Relaxed structures from a DFT study of a regular O atom near the interface of amorphous HfO2 on amorphous InGaZnO4

They can include metastable forms and reference structures, such as a clean host or a free molecule. Learned potentials proposed many of the starting structures, and made any amorphous part.

A reaction's end (Ga20HHf40In20O160Zn20, charge +1), relaxed in r2SCAN:
261
Lattice="11 0 0 0 11 0 0 0 26.3517" pbc="T T T"
O 7.877 1.073 0.058
O 6.046 8.445 0.074
In 1.709 9.376 0.231
O 5.199 0.128 0.444
O 4.411 5.708 0.406
O 3.428 8.317 0.63
Ga 0.877 4.381 0.706
Zn 5.216 2.049 0.945
In 9.543 2.181 0.864
O 10.386 5.627 0.88
O 0.216 7.989 1.153
Zn 6.993 7.527 1.514
O 7.647 9.789 1.52
O 7.197 5.466 1.612
In 4.877 9.599 1.782
In 1.898 1.104 1.888
In 9.706 9.545 1.877
O 0.758 10.328 1.888
O 0.774 2.896 1.992
O 1.857 5.428 1.975
Zn 7.262 0.608 2.054
In 3.618 6.669 2.073
O 3.673 2.247 2.197
Ga 9.002 5.537 2.224
O 6.57 2.439 2.348
O 8.755 7.457 2.334
Ga 0.673 6.825 2.528
O 9.235 3.699 2.605
O 9.217 0.948 2.691
Zn 6.121 4.241 2.665
O 5.344 7.752 2.708
O 3.252 10.546 2.752
Zn 2.973 3.875 2.885
O 2.03 7.865 3.197
O 5.876 10.854 3.395
O 4.588 5.011 3.491
Ga 1.759 9.698 3.569
Zn 4.295 1.011 3.687
Zn 8.148 2.464 3.747
O 10.477 5.957 3.657
In 0.091 3.858 3.793
O 10.207 9.291 3.956
O 1.224 0.625 4.107
O 7.718 5.83 4.475
In 5.795 6.875 4.535
In 9.053 7.585 4.538
In 10.181 0.356 4.61
O 2.002 4.077 4.556
Ga 6.798 10.244 4.847
O 7.116 8.475 5.038
O 6.919 3.054 5.125
O 10.21 2.629 5.2
O 3.771 6.836 5.156
O 8.17 0.46 5.297
O 3.748 1.821 5.371
O 2.364 9.58 5.38
In 3.623 4.765 5.618
Ga 7.336 4.656 5.85
In 2.038 0.664 6.092
Zn 5.457 2.092 6.07
Ga 2.893 8.027 6.138
O 5.683 5.418 6.28
O 5.867 10.97 6.29
O 9.779 7.514 6.518
O 0.01 10.695 6.514
Ga 10.606 3.069 6.949
Zn 0.214 8.785 6.893
Ga 7.752 0.924 7.08
O 1.658 7.453 7.336
O 4.471 8.393 7.345
O 0.013 4.787 7.446
O 8.295 4.856 7.417
O 0.975 1.94 7.607
O 3.211 4.533 7.627
Ga 9.676 6.101 7.643
Ga 4.81 10.259 7.562
O 6.447 2.132 7.735
Zn 5.738 6.684 7.698
O 9.174 2.143 7.751
O 3.089 10.837 7.793
Zn 1.663 5.637 8.124
O 8.459 10.558 8.101
H 4.13 8.229 8.265
In 10.391 0.405 8.452
O 7.259 7.214 8.704
In 7.779 3.42 8.94
O 0.541 9.539 8.889
O 5.739 10.423 9.105
Zn 1.994 2.286 9.174
O 4.533 6.435 9.246
Ga 4.154 4.54 9.304
In 7.54 9.16 9.278
Ga 2.307 10.024 9.305
O 10.25 6.689 9.359
Zn 5.48 1.417 9.489
O 3.902 2.679 9.559
O 3.607 8.874 9.925
O 6.078 4.456 10.009
O 2.372 5.429 10.119
Ga 10.857 8.347 10.147
O 2.11 0.475 10.342
O 7.161 1.951 10.316
O 10.074 0.942 10.416
O 9.012 3.966 10.581
In 6.318 6.565 10.584
Ga 3.123 7.139 10.6
O 9.226 9.038 10.646
Ga 9.605 5.691 10.797
O 1.315 2.782 10.943
O 1.387 7.936 11.104
O 6.433 8.733 11.074
Ga 4.9 9.847 11.079
O 5.016 0.672 11.328
In 8.308 0.631 11.383
Zn 0.609 0.613 11.596
In 3.354 1.849 11.594
O 8.165 6.431 11.645
Zn 6.744 3.326 11.727
Ga 1.677 4.424 11.656
O 10.981 5.231 11.918
O 4.518 6.734 11.885
O 3.478 3.933 12.121
In 9.848 3.229 12.451
In 8.567 8.446 12.604
O 0.214 9.932 12.562
O 4.161 9.386 12.73
O 7.925 2.164 12.898
Ga 4.441 5.22 12.907
Ga 1.037 8.333 12.995
O 7.988 10.489 13.033
O 6.17 4.531 13.142
O 10.759 1.554 13.203
O 2.616 1.005 13.333
O 1.999 6.686 13.446
O 10.372 7.481 13.382
Zn 5.478 8.253 13.453
O 1.164 3.913 13.586
Zn 7.746 5.788 13.726
O 7.17 7.615 13.848
O 9.375 4.599 13.99
Zn 10.278 10.715 13.988
Hf 0.208 5.719 14.139
Zn 3.277 10.312 14.143
Hf 1.417 2.123 14.477
Hf 7.403 0.969 14.625
O 4.246 5.514 14.728
O 1.833 8.861 14.731
O 5.638 2.26 15.058
Hf 2.977 7.136 15.267
O 4.686 8.232 15.292
Hf 5.664 4.235 15.403
O 8.953 10.88 15.388
O 0.654 0.321 15.513
O 8.411 2.359 15.724
O 7.336 5.207 15.681
O 6.07 10.834 15.714
O 2.869 2.626 15.84
O 1.635 5.655 15.829
O 0.07 2.8 15.926
O 10.183 6.02 15.915
O 3.333 10.736 16.043
Hf 9.183 4.265 16.201
Hf 4.512 1.263 16.515
Hf 9.984 1.165 16.573
Hf 1.301 9.747 16.714
Hf 5.829 9.038 16.751
O 7.514 8.064 16.914
O 2.393 7.865 17.127
O 10.797 8.272 17.122
O 5.369 4.284 17.33
Hf 0.59 6.423 17.443
Hf 1.764 3.368 17.477
O 10.884 4.349 17.647
O 10.481 10.617 17.822
O 5.08 7.408 17.883
O 5.848 1.478 18.021
O 8.304 4.624 17.965
Hf 6.752 6.117 18.13
Hf 9.036 8.771 18.127
O 9.33 2.003 18.296
O 3.465 2.284 18.252
O 2.25 10.279 18.342
O 2.116 5.155 18.546
O 5.103 9.929 18.501
O 7.964 10.425 18.552
O 1.023 2 18.662
Hf 3.547 8.508 18.992
Hf 5.214 3.223 19.136
O 8.121 7.194 19.18
Hf 9.835 3.802 19.305
O 10.595 6.134 19.314
Hf 9.668 0.445 19.635
Hf 6.312 0.264 19.727
Hf 2.556 0.858 19.67
O 5.847 5.303 19.684
O 1.669 7.783 19.675
O 9.979 8.925 19.971
O 6.843 2.513 20.144
O 4.559 1.289 20.358
Hf 1.397 5.776 20.367
O 8.648 4.804 20.547
O 0.508 0.183 20.608
O 4.274 7.611 20.635
O 2.994 9.938 20.6
O 0.435 4.047 20.724
O 9.69 2.225 20.756
O 4.157 3.849 20.766
O 8.11 0.191 20.916
Hf 9.271 6.725 20.895
Hf 0.802 9.134 21.022
O 2.271 2.007 21.375
O 5.986 9.941 21.427
Hf 4.69 5.735 21.56
Hf 7.535 3.552 21.71
O 0.175 7.039 21.743
O 7.901 7.852 21.835
Hf 0.383 2.249 21.861
O 2.564 5.954 21.976
Hf 4.185 9.248 22.226
Hf 4.127 2.354 22.295
O 6.529 5.225 22.264
Hf 7.902 9.799 22.379
O 2.08 8.709 22.595
O 10.072 9.566 22.567
O 4.03 0.252 22.819
O 6.164 2.437 22.861
O 8.982 5.688 22.866
O 5.091 7.415 23.069
O 8.717 2.921 23.234
O 4.163 4.308 23.184
Hf 1.541 6.979 23.433
O 0.614 0.832 23.453
O 0.416 3.414 23.51
Hf 7.274 6.747 23.534
O 8.524 0.138 24.015
O 7.271 8.781 24.104
O 3.269 2.151 24.286
Hf 9.714 4.433 24.319
Hf 10.408 10.43 24.361
O 6.13 0.32 24.541
O 3.969 9.294 24.479
Hf 7.317 2.011 24.552
O 0.113 6.036 24.6
O 2.965 6.355 24.692
Hf 4.134 0.265 24.841
O 5.902 5.869 24.843
O 0.622 8.648 24.892
Hf 1.211 2.086 24.995
Hf 4.007 4.359 25.146
Hf 4.592 7.449 25.249
O 8.492 6.385 25.268
O 8.267 3.61 25.594
O 5.587 3.088 25.694
Hf 7.294 10.048 25.765
O 10.808 0.823 25.93
O 10.761 3.366 25.917
Hf 10.173 7.283 25.868
O 9.317 9.267 25.908
O 2.269 3.716 26.009
O 2.393 0.423 26.11
Zn 6.905 4.873 26.156

A reaction's end (Ga20HHf40In20O160Zn20, charge +1), relaxed in HSE06:
261
Lattice="11 0 0 0 11 0 0 0 26.3517" pbc="T T T"
O 7.814 1.063 0.085
O 6.01 8.412 0.122
In 1.694 9.322 0.219
O 4.345 5.726 0.423
O 5.16 0.069 0.475
Ga 0.842 4.341 0.709
O 3.397 8.28 0.667
In 9.473 2.159 0.875
O 10.364 5.61 0.869
Zn 5.227 2.006 0.994
O 0.183 7.968 1.117
O 7.629 9.774 1.535
Zn 6.956 7.5 1.583
O 7.162 5.421 1.693
In 9.675 9.53 1.85
In 4.806 9.552 1.819
O 0.71 10.295 1.837
In 1.858 1.033 1.886
O 0.781 2.858 1.991
O 1.832 5.38 1.96
Zn 7.242 0.563 2.129
O 3.628 2.13 2.177
Ga 8.983 5.505 2.206
In 3.621 6.606 2.182
O 8.758 7.438 2.318
O 6.559 2.378 2.424
Ga 0.636 6.764 2.454
O 9.215 3.664 2.611
O 9.21 0.898 2.684
Zn 2.901 3.764 2.834
O 5.34 7.734 2.779
O 3.169 10.437 2.818
Zn 6.185 4.194 2.886
O 1.962 7.816 3.137
O 4.488 4.848 3.437
Ga 1.58 9.612 3.54
O 5.824 10.791 3.464
O 10.453 5.914 3.619
Zn 4.232 0.933 3.674
Zn 8.144 2.462 3.847
In 0.08 3.834 3.773
O 10.29 9.276 3.908
O 1.179 0.591 4.088
In 9.116 7.572 4.509
In 10.143 0.344 4.586
O 1.974 3.985 4.551
O 7.682 5.939 4.564
In 5.836 7.113 4.715
O 3.733 6.81 4.9
Ga 6.771 10.305 4.932
O 7.279 8.59 5.027
O 6.795 3.259 5.083
O 10.168 2.606 5.157
O 8.126 0.582 5.279
O 3.776 1.666 5.389
O 2.003 9.402 5.415
In 3.649 4.793 5.455
In 2.007 0.618 6.031
Ga 7.274 4.796 5.96
Ga 3.019 8.016 6.01
Zn 5.463 2.112 6.064
O 5.657 5.629 6.355
O 9.962 7.459 6.444
O 10.907 10.713 6.487
O 5.976 10.975 6.494
Zn 0.388 8.783 6.714
O 4.696 8.49 6.77
Ga 10.644 2.975 6.893
Ga 7.733 0.886 7.107
O 0.128 4.687 7.324
O 1.924 7.347 7.335
O 3.328 4.365 7.447
O 8.378 4.877 7.443
Ga 9.857 6.018 7.531
O 1.002 1.862 7.564
Ga 4.774 10.128 7.608
O 9.228 2.068 7.738
O 6.52 2.201 7.704
O 3.043 10.764 7.672
Zn 5.419 6.974 7.779
Zn 1.79 5.481 8.037
O 8.401 10.519 8.156
In 10.373 0.311 8.433
H 2.749 7.942 8.437
O 0.565 9.466 8.817
O 6.909 7.383 8.938
In 7.961 3.327 8.98
Ga 4.406 4.311 8.98
Zn 2.059 2.185 9.085
O 3.237 8.41 9.225
Ga 2.323 10.015 9.22
O 4.479 6.154 9.29
O 10.285 6.625 9.279
O 5.287 10.513 9.343
Zn 5.605 1.5 9.391
In 7.772 9.094 9.432
O 3.941 2.577 9.452
O 6.18 4.265 9.702
O 2.086 5.494 10.005
Ga 0.032 8.206 10.088
O 7.32 1.824 10.304
O 2.295 0.356 10.388
O 10.142 0.735 10.421
O 9.293 3.855 10.495
In 6.317 6.172 10.541
Ga 3.107 6.977 10.505
Ga 9.675 5.628 10.729
O 9.429 8.802 10.724
O 1.389 2.709 10.85
O 1.52 7.966 11.156
O 7.028 9.801 11.233
Ga 5.293 10.429 11.275
In 8.398 0.468 11.464
Ga 1.632 4.413 11.496
O 8.152 6.272 11.508
Zn 0.695 0.539 11.58
In 3.322 1.956 11.562
O 5.226 1.234 11.675
O 4.591 6.786 11.805
Zn 6.492 2.789 11.945
O 3.48 4.068 11.876
O 0.012 5.26 11.927
In 9.812 3.173 12.456
O 4.361 9.567 12.558
In 8.774 8.482 12.73
O 0.386 9.968 12.678
Ga 4.412 5.239 12.843
O 8.023 2.042 12.961
O 6.108 4.438 12.957
Ga 1.125 8.347 13.03
O 10.93 1.621 13.192
O 2.778 1.006 13.328
Zn 5.466 8.212 13.324
O 8.519 10.506 13.324
O 10.484 7.47 13.42
O 1.35 3.943 13.49
Zn 7.716 5.691 13.506
O 2.067 6.727 13.52
O 7.186 7.564 13.575
O 9.431 4.596 13.933
Hf 0.3 5.663 14.101
Zn 3.366 10.304 14.149
Zn 10.467 10.822 14.099
Hf 1.591 2.18 14.421
O 4.25 5.521 14.648
Hf 7.734 0.954 14.82
O 1.937 8.904 14.787
O 5.879 2.287 15.13
O 4.716 8.208 15.146
Hf 3.003 7.131 15.33
Hf 5.62 4.239 15.397
O 7.302 5.192 15.463
O 0.907 0.365 15.614
O 9.277 0 15.67
O 8.732 2.442 15.802
O 3.114 2.703 15.777
O 10.241 6.049 15.841
O 6.383 10.859 15.803
O 0.401 2.89 15.882
O 1.686 5.582 15.874
O 3.827 10.639 16.033
Hf 9.095 4.413 16.15
Hf 4.663 1.337 16.519
Hf 5.672 9.156 16.698
Hf 10.329 1.352 16.787
Hf 1.173 9.683 16.78
O 7.372 8.157 16.962
O 2.278 7.848 17.144
O 10.688 8.256 17.148
O 5.398 4.361 17.326
Hf 1.842 3.45 17.376
Hf 0.533 6.4 17.432
O 10.801 4.324 17.619
O 4.918 7.453 17.801
O 8.208 4.786 17.892
O 10.513 10.624 17.945
O 5.868 1.524 18.086
Hf 8.944 8.834 18.144
Hf 6.632 6.232 18.178
O 1.03 1.912 18.347
O 3.469 2.365 18.255
O 2.298 10.283 18.261
O 9.312 2.023 18.401
O 2.04 5.199 18.547
O 5.102 9.925 18.567
O 7.941 10.482 18.661
Hf 3.481 8.536 19.013
Hf 5.201 3.28 19.174
O 8.029 7.277 19.21
Hf 9.755 3.867 19.31
O 10.525 6.134 19.3
Hf 2.519 0.877 19.623
Hf 9.562 0.471 19.714
O 5.723 5.399 19.697
O 1.599 7.82 19.697
Hf 6.25 0.261 19.79
O 9.907 8.905 20.003
O 6.799 2.6 20.207
O 4.51 1.303 20.359
Hf 1.317 5.807 20.369
O 8.539 4.862 20.502
O 0.455 0.234 20.589
O 2.919 9.982 20.589
O 0.391 4.035 20.654
O 4.197 7.648 20.661
O 9.619 2.285 20.827
O 4.133 3.859 20.794
Hf 9.201 6.766 20.883
O 8.021 0.234 21.014
Hf 0.722 9.168 21.043
O 2.224 2.032 21.317
O 5.931 9.927 21.467
Hf 4.613 5.754 21.599
O 0.103 7.034 21.746
Hf 7.532 3.597 21.782
Hf 0.344 2.264 21.871
O 7.869 7.847 21.9
O 2.489 5.951 21.974
Hf 4.115 9.243 22.243
Hf 4.083 2.355 22.305
O 6.447 5.237 22.278
Hf 7.829 9.799 22.437
O 2.017 8.709 22.584
O 10.021 9.591 22.569
O 3.978 0.244 22.832
O 6.116 2.465 22.891
O 8.877 5.583 22.853
O 5.028 7.405 23.089
O 4.087 4.304 23.205
O 8.655 2.897 23.323
O 0.558 0.835 23.447
Hf 1.486 6.979 23.441
O 0.358 3.413 23.519
Hf 7.205 6.722 23.559
O 8.458 0.103 24.057
O 7.192 8.762 24.142
O 3.209 2.127 24.282
Hf 9.636 4.43 24.373
Hf 10.352 10.434 24.38
O 3.905 9.28 24.497
O 6.07 0.32 24.571
Hf 7.239 2.018 24.601
O 0.049 6.038 24.577
O 2.909 6.361 24.697
Hf 4.076 0.252 24.854
O 5.848 5.853 24.88
O 0.573 8.644 24.885
Hf 1.155 2.077 24.992
Hf 3.952 4.368 25.165
O 8.465 6.345 25.251
Hf 4.541 7.439 25.303
O 5.516 3.078 25.739
O 8.194 3.608 25.659
Hf 7.226 10.039 25.8
O 10.748 0.818 25.92
O 10.702 3.339 25.937
Hf 10.125 7.284 25.855
O 9.267 9.247 25.907
O 2.216 3.702 25.99
O 2.336 0.384 26.107
Zn 6.798 4.841 26.241

A reaction's end (Ga20HHf40In20O160Zn20, charge +1), relaxed in HSE06:
261
Lattice="11 0 0 0 11 0 0 0 26.3517" pbc="T T T"
O 7.855 1.042 0.056
O 6.043 8.421 0.108
In 1.709 9.326 0.234
O 4.37 5.733 0.436
O 5.155 0.093 0.484
Ga 0.9 4.338 0.729
O 3.417 8.285 0.673
In 9.499 2.175 0.844
O 10.423 5.636 0.903
Zn 5.217 2.027 0.989
O 0.182 8.005 1.118
O 7.664 9.775 1.52
Zn 6.981 7.519 1.583
O 7.196 5.442 1.668
In 4.808 9.57 1.815
In 1.901 1.035 1.909
In 9.702 9.563 1.853
O 0.736 10.317 1.862
Zn 7.253 0.595 2.039
O 0.842 2.872 2.034
O 1.852 5.387 1.992
O 3.662 2.131 2.224
Ga 9.006 5.523 2.21
In 3.627 6.611 2.196
O 8.786 7.459 2.32
O 6.612 2.441 2.35
Ga 0.636 6.775 2.437
O 9.242 0.913 2.629
O 9.253 3.685 2.614
Zn 6.149 4.238 2.82
O 5.35 7.754 2.772
Zn 2.926 3.759 2.91
O 3.19 10.412 2.891
O 1.953 7.838 3.125
O 5.859 10.847 3.382
O 4.49 4.883 3.458
O 10.464 5.949 3.639
Ga 1.564 9.612 3.583
Zn 4.238 0.916 3.723
Zn 8.114 2.496 3.787
In 0.109 3.887 3.785
O 10.305 9.332 3.95
O 1.235 0.577 4.132
In 10.178 0.459 4.539
O 7.672 5.998 4.543
In 9.119 7.6 4.493
O 1.99 4.014 4.617
In 5.809 7.182 4.716
Ga 6.856 10.381 4.824
O 3.679 6.833 4.909
O 7.299 8.65 4.984
O 6.79 3.263 5.055
O 8.176 0.676 5.222
O 10.216 2.666 5.177
O 3.748 1.702 5.409
In 3.642 4.838 5.543
O 1.862 9.302 5.516
Ga 7.258 4.813 5.883
In 2.001 0.71 6.107
Zn 5.444 2.163 6.068
Ga 3.025 8.038 6.058
O 5.984 0.096 6.3
O 5.635 5.628 6.288
O 9.991 7.494 6.445
O 10.908 10.912 6.489
Zn 0.174 8.998 6.605
O 4.755 8.494 6.668
Ga 10.618 3.041 6.927
Ga 7.744 0.974 7.068
O 0.045 4.764 7.406
O 8.32 4.91 7.396
Ga 4.874 10.166 7.43
O 1.016 1.979 7.617
O 3.331 4.398 7.556
Ga 9.741 6.104 7.591
O 2.306 7.199 7.599
O 3.111 10.682 7.643
O 6.48 2.232 7.715
Zn 5.603 6.984 7.694
O 9.19 2.181 7.774
H 3.128 7.075 8.127
O 8.461 10.593 8.061
Zn 1.706 5.297 8.192
In 10.378 0.41 8.468
O 7.191 7.306 8.687
O 0.591 9.45 8.711
In 7.787 3.459 8.924
O 5.729 10.406 9.003
Zn 2.058 2.231 9.184
Ga 4.249 4.515 9.234
O 4.43 6.46 9.162
Ga 2.353 9.973 9.208
O 10.24 6.636 9.325
In 7.538 9.224 9.27
Zn 5.502 1.365 9.459
O 3.954 2.671 9.582
O 6.091 4.53 9.948
Ga 10.881 8.311 10.017
O 3.594 8.883 10.002
O 2.391 5.348 10.124
O 2.108 0.435 10.23
O 7.148 1.982 10.31
O 10.081 0.903 10.414
In 6.31 6.625 10.536
O 8.952 3.963 10.636
Ga 3.108 7.113 10.578
O 9.273 9.016 10.565
Ga 9.601 5.68 10.799
O 1.376 2.719 10.964
O 1.357 7.887 11.046
O 6.451 8.771 11.06
Ga 4.869 9.799 11.118
O 5.005 0.62 11.29
In 8.312 0.701 11.393
Zn 0.651 0.612 11.573
In 3.391 1.833 11.587
O 8.158 6.458 11.597
Zn 6.813 3.394 11.708
Ga 1.699 4.37 11.673
O 4.521 6.691 11.803
O 10.984 5.179 11.894
O 3.481 3.893 12.196
In 9.856 3.248 12.506
In 8.606 8.459 12.525
O 0.263 9.939 12.557
O 4.223 9.373 12.807
O 7.936 2.18 12.911
Ga 4.46 5.225 12.884
Ga 1.034 8.318 12.949
O 8.056 10.502 13
O 6.189 4.555 13.133
O 10.77 1.563 13.193
O 2.611 0.995 13.304
O 10.38 7.471 13.338
O 2.005 6.7 13.424
O 1.144 3.909 13.598
Zn 5.577 8.35 13.581
Zn 7.747 5.821 13.736
O 7.259 7.664 13.833
O 9.379 4.627 13.995
Zn 10.289 10.724 13.966
Hf 0.222 5.731 14.133
Zn 3.25 10.316 14.153
Hf 1.429 2.11 14.478
Hf 7.419 0.977 14.641
O 4.267 5.543 14.703
O 1.834 8.854 14.73
O 5.655 2.269 15.08
Hf 2.987 7.156 15.258
Hf 5.658 4.247 15.411
O 4.717 8.228 15.364
O 8.964 10.895 15.38
O 0.661 0.313 15.51
O 8.436 2.363 15.726
O 7.338 5.197 15.671
O 6.085 10.831 15.722
O 2.875 2.623 15.84
O 1.645 5.688 15.808
O 0.1 2.786 15.937
O 10.202 6.013 15.913
O 3.331 10.753 16.052
Hf 9.18 4.277 16.203
Hf 4.52 1.264 16.527
Hf 9.998 1.158 16.578
Hf 1.308 9.734 16.721
Hf 5.857 9.046 16.815
O 7.52 8.03 16.945
O 2.405 7.861 17.13
O 10.809 8.255 17.137
O 5.378 4.287 17.339
Hf 0.601 6.408 17.443
Hf 1.759 3.343 17.484
O 10.879 4.335 17.652
O 10.479 10.6 17.809
O 5.104 7.417 17.935
O 5.845 1.469 18.04
O 8.306 4.619 17.966
Hf 9.046 8.746 18.143
Hf 6.75 6.11 18.173
O 9.333 1.968 18.307
O 3.468 2.277 18.255
O 2.252 10.256 18.354
O 2.099 5.143 18.544
O 5.091 9.929 18.53
O 7.947 10.386 18.549
O 1.031 1.974 18.66
Hf 3.542 8.497 19.019
Hf 5.211 3.209 19.154
O 8.13 7.182 19.216
Hf 9.828 3.761 19.307
O 10.588 6.13 19.323
Hf 9.675 0.396 19.646
Hf 6.309 0.253 19.749
Hf 2.557 0.835 19.682
O 5.841 5.28 19.709
O 1.667 7.764 19.684
O 9.987 8.987 19.966
O 6.83 2.493 20.17
O 4.55 1.268 20.369
Hf 1.376 5.761 20.369
O 0.526 0.171 20.616
O 8.64 4.758 20.551
O 2.99 9.915 20.615
O 0.42 4.026 20.722
O 4.256 7.589 20.666
O 9.703 2.181 20.759
O 4.168 3.822 20.794
O 8.104 0.159 20.913
Hf 9.258 6.666 20.922
Hf 0.803 9.12 21.033
O 2.272 1.994 21.379
O 5.986 9.918 21.443
Hf 4.666 5.712 21.595
Hf 7.508 3.543 21.736
O 0.163 7.025 21.743
Hf 0.384 2.224 21.866
O 7.914 7.818 21.864
O 2.542 5.92 21.982
Hf 4.184 9.215 22.249
Hf 4.116 2.322 22.319
O 6.508 5.209 22.289
Hf 7.897 9.77 22.383
O 2.079 8.678 22.599
O 10.066 9.557 22.571
O 4.029 0.214 22.841
O 6.148 2.412 22.88
O 8.955 5.644 22.871
O 5.089 7.384 23.095
O 4.145 4.277 23.212
O 8.679 2.914 23.261
Hf 1.536 6.955 23.44
O 0.606 0.815 23.456
O 0.381 3.381 23.527
Hf 7.246 6.724 23.557
O 8.496 0.117 24.008
O 7.256 8.757 24.111
O 3.245 2.099 24.294
Hf 9.694 4.414 24.34
Hf 10.388 10.422 24.363
O 3.951 9.258 24.506
O 6.103 0.301 24.583
Hf 7.29 1.984 24.571
O 0.094 6.024 24.589
O 2.956 6.337 24.696
Hf 4.108 0.229 24.864
O 5.89 5.844 24.889
O 0.611 8.638 24.889
Hf 1.194 2.068 25.001
Hf 4.004 4.364 25.174
O 8.495 6.332 25.27
Hf 4.575 7.423 25.316
O 8.262 3.57 25.631
O 5.566 3.079 25.733
Hf 10.157 7.281 25.848
Hf 7.274 10.015 25.776
O 10.771 0.827 25.912
O 9.298 9.248 25.882
O 10.757 3.361 25.952
O 2.272 3.685 26.009
O 2.363 0.375 26.129
Zn 6.884 4.829 26.214
